Relaxed structures: amorphous Zr64La18Y11Al7 oxide

A learned potential made each cell by melting and quenching, and DFT then relaxed it at 0 K.

A cell of the glass, with its volume free (Al2La6O64Y4Zr23), relaxed in r2SCAN+rVV10:
99
Lattice="10.9497 0 0 0 10.9497 0 0 0 10.9497" pbc="T T T"
Zr 2.468 1.559 0.04
O 0.328 1.725 0.119
Zr 10.886 6.926 0.299
Y 4.343 4.539 0.404
O 7.826 2.235 0.467
Zr 4.527 10.251 0.54
Zr 7.532 6.776 0.556
O 2.483 10.538 0.651
O 2.354 3.699 0.753
O 5.549 6.326 0.945
Y 9.427 0.875 1.112
O 10.926 4.92 1.079
O 4.136 8.302 1.131
O 4.32 1.467 1.206
O 7.876 4.692 1.207
O 9.331 6.816 1.758
O 0.983 7.762 1.816
O 9.797 9.829 2.076
O 1.834 1.674 2.277
Zr 6.874 2.877 2.285
Zr 1.093 3.598 2.32
O 7.199 7.851 2.332
O 5.612 9.974 2.252
O 5.094 3.758 2.396
O 10.092 2.787 2.639
Zr 9.375 4.972 2.707
La 1.266 10.277 2.7
Zr 5.187 7.691 2.805
O 7.995 0.998 2.89
Zr 3.746 2.121 3.166
O 3.471 6.52 3.177
Zr 9.112 8.369 3.268
O 0.354 5.263 3.55
O 2.595 3.813 3.601
Zr 1.621 7.078 3.698
O 3.395 0.234 3.751
O 5.819 1.725 3.771
O 7.892 3.837 3.756
Zr 6.5 10.652 3.814
Zr 9.445 1.647 4.316
O 5.857 6.224 4.339
O 8.899 6.225 4.284
O 10.726 8.125 4.433
O 2.235 8.915 4.396
O 10.707 0.198 4.518
O 5.18 8.887 4.505
O 7.993 9.451 4.659
Y 3.991 4.992 4.898
O 3.939 2.642 5.367
Zr 7.363 5.452 5.352
Zr 3.599 10.038 5.371
O 10.193 2.983 5.562
O 2.139 6.257 5.57
O 5.582 0.008 5.694
O 7.933 1.615 5.8
La 0.029 5.175 5.943
Zr 5.84 2.034 5.973
O 6.108 4.06 6.033
La 10.505 9.445 6.536
La 6.397 8.904 6.728
O 2.985 0.507 6.822
O 8.853 4.753 7.093
O 6.97 6.576 7.052
O 3.991 8.885 7.075
O 3.712 4.715 7.167
Zr 9.149 2.515 7.279
Zr 2.934 2.702 7.4
O 1.151 3.669 7.443
O 10.532 6.966 7.383
O 10.137 0.752 7.612
O 5.024 2.267 7.807
O 8.473 8.708 7.898
O 1.385 9.083 7.899
La 2.6 6.944 7.953
Y 5.661 4.657 8.243
Zr 8.808 6.607 8.329
O 6.851 10.838 8.315
O 7.425 2.823 8.453
Zr 2.891 10.244 8.512
O 1.526 0.753 9.137
Al 10.705 1.008 9.339
O 9.842 2.713 9.266
O 2.993 3.028 9.416
Zr 6.035 1.435 9.533
O 7.256 5.617 9.602
O 4.324 6.095 9.559
O 4.158 0.589 9.747
O 3.932 8.897 9.698
Zr 7.877 9.68 9.692
La 0.812 4.12 9.765
O 9.69 5.364 9.849
O 1.329 6.439 9.916
O 9.504 10.835 10.11
Zr 8.203 3.843 10.155
O 5.838 3.449 10.264
O 9.094 7.829 10.313
O 6.479 8.187 10.296
Al 4.781 7.522 10.551
O 6.569 10.866 10.839

A cell of the glass, with its volume free (Al3La7O65Y4Zr22), relaxed in r2SCAN+rVV10:
101
Lattice="11.1405 0 0 0 11.1405 0 0 0 11.1405" pbc="T T T"
O 6.03 1.615 0.038
O 4.313 7.536 0.186
Zr 2.157 3.559 0.379
O 4.456 10.554 0.395
O 9.405 6.851 0.473
La 6.787 9.227 0.593
O 1.763 7.532 0.746
La 10.64 8.805 0.798
O 0.274 2.366 0.855
O 0.728 4.842 1.009
O 6.96 6.959 0.961
O 2.93 1.764 1.209
Zr 3.466 8.926 1.342
La 5.069 5.657 1.565
Zr 1.175 0.597 1.697
Zr 4.952 1.011 1.727
La 7.466 2.988 1.679
O 9.197 4.606 1.758
O 10.453 10.927 1.947
O 7.042 0.399 2.181
O 5.204 3.003 2.18
O 2.981 4.712 2.234
Zr 1.564 6.206 2.302
Zr 8.397 6.502 2.283
O 1.941 9.971 2.269
Zr 10.688 3.489 2.41
O 5.099 9.263 2.474
O 8.601 8.88 2.581
O 6.986 5.011 2.919
Zr 8.805 0.054 3.045
O 9.25 2.082 3.004
O 3.194 7.523 3.103
O 0.254 7.508 3.214
O 1.044 2.034 3.3
O 0.404 4.869 3.594
O 4.41 0.9 3.68
O 6.524 7.317 3.741
La 3.462 3.197 3.934
O 8.924 6.319 4.268
Zr 4.88 8.404 4.32
Y 1.514 8.94 4.492
O 0.377 10.737 4.62
Al 0.966 1.22 4.849
Y 8.264 8.462 4.922
Zr 6.816 5.565 4.95
Zr 10.85 6.198 4.975
O 8.567 10.799 5.03
O 5.259 4.273 5.065
O 3.487 9.786 5.113
Al 3.973 0.331 5.277
O 6.267 9.553 5.299
O 2.592 1.422 5.529
O 2.252 4.438 5.592
O 1.491 7.077 5.749
O 4.608 6.974 5.872
O 10.187 7.981 5.923
O 7.909 4.275 6.018
O 11.104 1.724 6.159
O 7.267 7.116 6.343
O 5.245 0.933 6.439
Y 10.284 10.835 6.503
O 10.671 5.286 6.733
Zr 3.006 5.922 6.663
Y 5.954 3.137 6.802
Zr 6.781 10.707 6.83
O 0.647 9.374 7.301
La 1.613 2.883 7.431
O 8.511 9.787 7.517
O 3.726 4.168 7.647
O 7.822 2.322 7.676
Zr 9.108 4.281 7.73
Zr 11.025 7.321 7.811
Zr 5.944 7.458 7.793
O 5.533 9.537 7.88
O 6.323 5.296 8.055
O 1.633 6.289 8.286
O 2.403 0.522 8.365
O 10.51 3.025 8.502
O 4.145 6.686 8.575
O 9.382 6.336 8.66
O 10.301 0.112 8.827
O 5.365 2.689 8.927
Zr 1.267 10.164 9.044
O 7.132 0.184 9.078
Al 8.702 10.447 9.169
La 4.484 0.2 9.307
Zr 4.848 4.693 9.296
O 6.938 7.661 9.53
Zr 7.309 2.241 9.65
O 8.319 4.148 9.623
O 0.466 8.202 9.64
O 2.939 9.2 9.69
O 1.595 2.768 9.821
Zr 2.574 7.202 9.944
Zr 10.774 1.782 10.069
Zr 8.007 6.117 10.255
O 3.27 5.078 10.637
O 8.817 9.651 10.689
O 8.937 1.817 10.846
O 6.224 4.747 10.885
O 0.816 11.135 10.866

A cell of the glass, with its volume free (Al2La6O64Y4Zr23), relaxed in r2SCAN+rVV10:
99
Lattice="10.8996 0 0 0 10.8996 0 0 0 10.8996" pbc="T T T"
Zr 4.824 10.724 0.061
O 8.114 2.519 0.225
O 3.068 3.87 0.332
Zr 2.106 5.784 0.41
O 9.114 7.742 0.367
Zr 1.66 9.423 0.364
Zr 10.136 0.921 0.541
Zr 7.779 4.581 0.654
Zr 7.656 8.997 1.056
O 8.587 10.768 1.321
O 0.611 4.872 1.413
O 1.529 7.588 1.35
O 5.777 7.984 1.448
O 0.217 10.184 1.568
O 6.1 10.591 1.604
O 1.426 1.712 1.715
O 3.651 5.971 1.759
O 3.285 10.442 1.818
O 4.731 1.987 1.934
Zr 4.39 4.052 2.028
O 6.451 4.002 2.082
O 8.724 5.433 2.128
O 9.9 2.101 2.31
La 7.34 1.532 2.514
La 10.332 7.196 2.478
Zr 0.523 3.47 2.855
O 8.309 8.427 2.898
Zr 3.183 1.273 2.95
O 2.673 3.366 3.126
Y 5.102 9.286 3.169
Y 0.119 0.236 3.58
O 0.349 5.279 3.924
O 4.777 4.772 3.961
La 7.219 5.583 3.971
La 2.731 6.358 4.031
O 0.01 9.007 4.206
O 5.963 7.561 4.274
O 6.735 10.314 4.335
O 4.45 0.525 4.445
O 9.119 0.384 4.493
O 1.967 0.701 4.71
Zr 8.504 9.346 4.721
O 7.102 2.226 4.751
O 0.209 2.552 4.764
O 3.654 8.703 4.842
O 8.882 4.348 5.218
O 9.15 7.172 5.189
O 1.223 6.927 5.603
Zr 6.108 0.834 5.728
Zr 10.329 5.594 5.752
Y 9.119 2.237 5.888
O 2.645 4.022 5.902
Zr 4.644 4.344 5.939
Al 0.422 8.502 5.944
Zr 3.145 10.403 5.965
O 3.825 6.369 6.13
Zr 5.314 7.744 6.119
O 6.249 5.659 6.179
O 7.346 8.531 6.441
O 9.763 9.417 6.43
Zr 1.508 2.385 6.452
O 5.332 2.539 6.707
O 1.532 9.61 6.806
O 5.097 9.893 6.822
Al 8.94 7.833 7.023
O 3.136 1.22 7.13
O 0.268 4.274 7.127
O 7.534 0.53 7.216
O 10.826 1.465 7.306
O 10.785 7.472 7.482
O 8.845 6.16 7.723
La 2.247 5.836 7.791
O 4.348 4.524 8.026
O 8.587 3.133 8.081
Zr 6.763 9.561 8.266
Y 10.69 10.333 8.339
La 6.846 5.15 8.362
O 5.694 7.62 8.353
Zr 4.293 2.544 8.525
O 2.127 3.075 8.672
O 8.655 8.676 8.667
Zr 10.315 3.94 8.964
Zr 7.602 1.733 9.232
O 5.961 0.448 9.251
O 6.073 3.095 9.436
Zr 9.953 7.13 9.486
O 9.162 0.443 9.649
O 0.623 5.637 9.611
O 3.309 6.557 9.838
O 0.482 8.627 9.818
O 9.02 5.137 10.003
O 1.039 0.318 10.212
O 3.692 1.331 10.162
O 6.378 9.16 10.256
O 10.824 2.702 10.405
Zr 5.071 7.423 10.458
O 3.671 9.172 10.472
Zr 1.941 2.257 10.579
O 6.344 5.806 10.643

A cell of the glass, with its volume free (Al3La7O67Y4Zr23), relaxed in r2SCAN+rVV10:
104
Lattice="11.1186 0 0 0 11.1186 0 0 0 11.1186" pbc="T T T"
Al 7.094 9.579 0.026
O 4.042 5.09 0.219
O 3.433 7.747 0.304
O 8.77 9.297 0.37
O 0.098 10.782 0.386
O 6.299 0 0.55
O 9.033 1.117 0.646
La 2.46 3.264 0.645
La 2.447 10.041 0.579
O 6.17 8.296 0.814
O 10.382 7.371 0.937
O 5.988 2.632 1.001
O 6.754 5.285 1.16
O 1.592 5.71 1.164
Zr 8.746 5.929 1.208
Zr 10.145 2.48 1.689
O 8.687 3.743 1.809
La 3.82 6.267 2.233
Zr 5.203 0.752 2.305
O 4.402 9.98 2.256
La 9.964 9.987 2.345
O 0.866 3.041 2.405
O 1.82 8.279 2.378
O 3.326 1.527 2.502
Zr 0.559 6.762 2.616
Zr 6.812 3.74 2.71
O 9.935 5.613 2.791
O 7.799 7.376 2.874
Zr 6.179 8.725 2.852
O 6.945 10.56 2.944
O 1.183 10.896 2.915
O 5.219 4.637 3.447
O 10.218 1.318 3.473
O 6.521 1.917 3.582
Zr 1.51 1.606 3.675
O 1.99 5.823 3.807
O 4.696 7.719 3.828
O 10.42 8.057 3.786
La 2.774 9.572 4.056
Zr 9.026 6.696 4.347
O 7.886 4.68 4.422
O 4.791 0.206 4.527
O 2.909 2.891 4.727
O 8.796 10.459 4.776
Zr 6.879 0.155 4.937
Al 9.711 0.794 5.096
O 6.43 9.124 5.099
Zr 1.843 4.57 5.319
O 10.712 5.589 5.31
O 0.374 2.828 5.432
O 2.031 0.482 5.498
Y 5.783 4.42 5.585
O 8.411 1.786 5.826
Zr 3.871 1.437 5.872
Y 9.432 3.821 5.923
Zr 5.078 7.877 5.956
O 3.097 8.352 5.969
O 3.723 5.038 6.144
O 5.612 2.33 6.411
O 8.843 7.115 6.36
O 10.601 0.24 6.482
O 6.257 6.34 6.569
O 6.881 11.023 7.035
Zr 0.863 1.549 7.127
O 7.467 4.025 7.136
O 1.273 5.124 7.215
Zr 10.878 6.572 7.203
O 0.176 8.465 7.174
La 8.978 9.529 7.187
O 4.074 0.065 7.402
O 2.778 2.414 7.527
O 5.101 8.747 7.724
Zr 7.204 2.022 7.76
O 9.607 5.018 7.865
Zr 7.735 6.007 7.992
La 2.335 9.278 7.955
O 10.717 2.608 8.282
Y 3.231 4.676 8.257
Al 5.607 10.397 8.318
O 1.332 0.442 8.796
O 3.234 6.826 8.885
O 8.842 7.544 8.877
O 5.825 0.986 9.106
O 8.556 1.11 9.13
O 10.087 10.051 9.123
Zr 3.679 1.24 9.173
O 0.117 6.471 9.342
O 6.225 5.952 9.405
Zr 10.794 4.316 9.505
O 6.715 9.502 9.459
O 4.3 3.197 9.6
O 7.08 3.184 9.6
O 3.955 10.117 9.687
O 1.687 4.524 9.858
Y 5.018 7.906 9.903
Zr 10.542 0.712 9.957
Zr 10.23 8.336 10.192
O 1.21 8.585 10.156
Zr 1.963 6.661 10.484
Zr 5.785 4.371 10.671
O 9.321 5.062 10.662
Zr 7.279 1.482 10.754
O 2.875 1.188 10.954
O 11.058 2.704 10.957

A cell of the glass, with its volume free (Al2La6O64Y4Zr23), relaxed in r2SCAN+rVV10:
99
Lattice="11.0752 0 0 0 11.0752 0 0 0 11.0752" pbc="T T T"
Zr 3.412 5.249 0.337
Zr 8.123 6.819 0.413
O 1.712 1.328 0.536
O 9.498 5.241 0.731
O 5.325 4.769 0.777
O 7.818 1.356 0.915
O 3.018 9.391 0.896
O 10.29 10.908 0.94
O 0.498 8.38 1.095
O 1.732 6.2 1.386
O 8.727 8.463 1.615
Zr 4.252 11.07 1.607
O 4.318 7.037 1.744
O 5.563 9.632 1.733
O 5.227 1.717 1.825
La 11.055 1.785 2.227
Zr 2.352 7.932 2.203
O 3.177 4.254 2.254
O 7.406 6.451 2.426
Zr 10.298 9.399 2.41
O 6.987 3.793 2.592
O 0.025 3.99 2.6
Zr 5.665 5.459 2.594
Zr 7.293 1.75 2.838
Y 9.103 4.847 2.949
Zr 1.507 5.079 3.227
La 7.131 8.856 3.335
O 3.283 10.878 3.396
O 8.213 10.989 3.356
O 1.102 8.937 3.541
O 10.85 11.015 3.739
O 9.093 2.54 3.751
O 10.882 6.338 3.79
La 3.971 2.686 3.883
O 2.576 6.789 3.897
O 1.629 1.809 4.084
O 5.959 1.479 4.36
O 4.862 5.034 4.391
O 9.501 8.809 4.365
Zr 1.668 10.789 4.586
O 2.183 4.231 5.004
O 8.39 4.782 5.016
O 6.644 7.499 5.176
Zr 0.076 7.735 5.213
Zr 9.078 11.012 5.295
Al 8.985 3.177 5.459
Zr 3.516 5.982 5.6
Zr 1.089 2.551 5.948
O 7.176 10.461 5.854
O 10.679 1.044 6.117
O 1.239 9.329 6.094
O 8.095 1.837 6.162
O 4.422 2.619 6.2
O 10.516 3.745 6.17
Zr 7.881 6.314 6.232
O 1.474 6.566 6.347
Zr 6.095 1.296 6.38
O 4.018 7.751 6.414
O 2.02 0.759 6.467
O 9.934 6.766 6.736
Y 5.837 8.917 6.792
O 4.81 10.853 6.849
O 9.735 9.833 6.87
O 6.87 5.085 7.274
O 3.83 5.24 7.446
Zr 0.48 10.735 7.529
Zr 0.252 5.304 7.576
O 1.584 3.52 7.758
O 7.471 7.768 7.815
Zr 3.746 3.278 8.006
Y 2.503 7.956 8.04
O 5.416 1.81 8.449
Zr 9.164 8.731 8.581
O 2.322 10.152 8.622
Zr 4.092 0.085 8.722
O 0.122 9.075 8.817
O 1.156 6.483 8.911
O 4.758 8.992 8.866
La 5.791 6.007 8.966
O 2.847 1.722 9.134
O 11.055 0.831 9.236
O 10.304 4.677 9.195
O 8.495 10.335 9.5
O 8.228 2.535 9.656
O 4.395 4.126 9.733
Zr 1.141 2.51 10.066
O 9.467 7.421 10.127
O 3.622 7.011 10.211
Al 9.098 4.016 10.315
O 7.531 4.997 10.315
Zr 9.118 0.92 10.461
La 6.12 2.766 10.746
O 1.734 4.313 10.675
O 6.46 7.599 10.715
La 1.093 10.164 10.724
O 4.664 10.912 10.653
Y 0.211 6.203 10.805
Zr 4.777 8.619 10.936
O 10.326 2.679 11.066

A cell of the glass, with its volume free (Al3La6O62Y3Zr22), relaxed in r2SCAN+rVV10:
96
Lattice="10.7544 0 0 0 10.7544 0 0 0 10.7544" pbc="T T T"
O 10.314 7.732 0.193
O 0.46 2.208 0.305
O 3.115 3.062 0.359
O 7.34 7.799 0.374
O 6.879 4.525 0.613
O 9.958 10.274 0.635
O 4.65 5.852 0.899
Zr 4.914 3.792 1.124
Zr 5.899 9.222 1.1
Y 1.256 9.241 1.192
Zr 9.508 2.977 1.293
O 2.069 7.232 1.297
O 7.987 1.445 1.499
O 2.291 0.59 1.689
Zr 6.687 6.284 1.693
O 4.919 0.017 1.845
La 10.611 6.205 1.95
Zr 1.838 2.665 2.093
O 0.393 4.011 2.138
O 4.892 2.401 2.543
O 7.393 9.864 2.467
Zr 9.327 10.626 2.512
O 5.594 7.846 2.622
O 10.431 1.586 2.8
O 3.169 4.247 2.794
O 8.264 6.444 2.854
Zr 6.508 1.166 2.969
O 5.695 4.991 3.146
La 3.426 6.748 3.085
O 2.627 9.032 3.094
O 8.779 3.471 3.205
O 10.412 8.98 3.155
Zr 3.384 0.015 3.424
O 2.662 1.936 3.944
O 0.966 6.405 4.116
O 8.217 0.786 4.189
Al 9.415 2.215 4.359
Zr 4.351 3.464 4.374
O 5.288 10.741 4.374
O 6.346 2.607 4.454
La 7.634 4.925 4.572
La 6.849 8.87 4.658
Zr 10.569 7.976 5.028
O 10.412 1.139 5.395
O 0.193 3.912 5.603
O 3.575 6.293 5.582
O 9.279 6.557 5.596
O 2.887 10.416 5.6
O 2.874 3.857 5.795
O 8.532 3.024 5.947
Zr 1.589 5.429 5.867
O 9.016 9.178 5.914
O 6.559 6.879 5.985
O 5.636 4.308 6.058
La 1.739 1.771 6.245
Al 4.51 10.748 6.225
O 4.616 1.765 6.303
O 1.153 7.609 6.405
Zr 6.509 2.429 6.537
O 5.653 9.439 6.514
Zr 9.357 0.236 6.864
Al 9.896 3.659 7.004
Zr 4.929 5.941 7.054
Zr 8.178 6.975 7.336
O 7.331 0.796 7.488
O 0.48 10.519 7.508
Y 2.123 9.115 7.777
O 10.291 2.189 7.886
O 1.078 4.875 7.89
O 9.227 5.06 7.973
O 4.058 10.525 8.118
O 4.268 7.614 8.155
O 6.833 3.145 8.432
O 7.461 8.583 8.375
O 6.766 5.929 8.451
O 9.693 7.699 8.523
Zr 5.528 9.132 8.544
O 2.1 1.937 8.748
O 3.914 4.968 8.702
O 9.142 0.004 9.07
O 1.603 7.51 9.107
Zr 2.353 3.879 9.251
Zr 0.114 6.19 9.32
Zr 0.25 0.93 9.496
Zr 7.834 4.543 9.541
Zr 7.29 1.407 9.602
O 1.638 10.238 9.929
Zr 8.863 8.86 10.032
O 8.724 2.688 10.11
O 6.574 10.284 10.144
Y 3.343 6.821 10.185
La 3.684 0.735 10.395
O 1.532 5.213 10.461
O 4.398 8.853 10.502
O 5.628 2.189 10.567
O 9.493 5.093 10.749
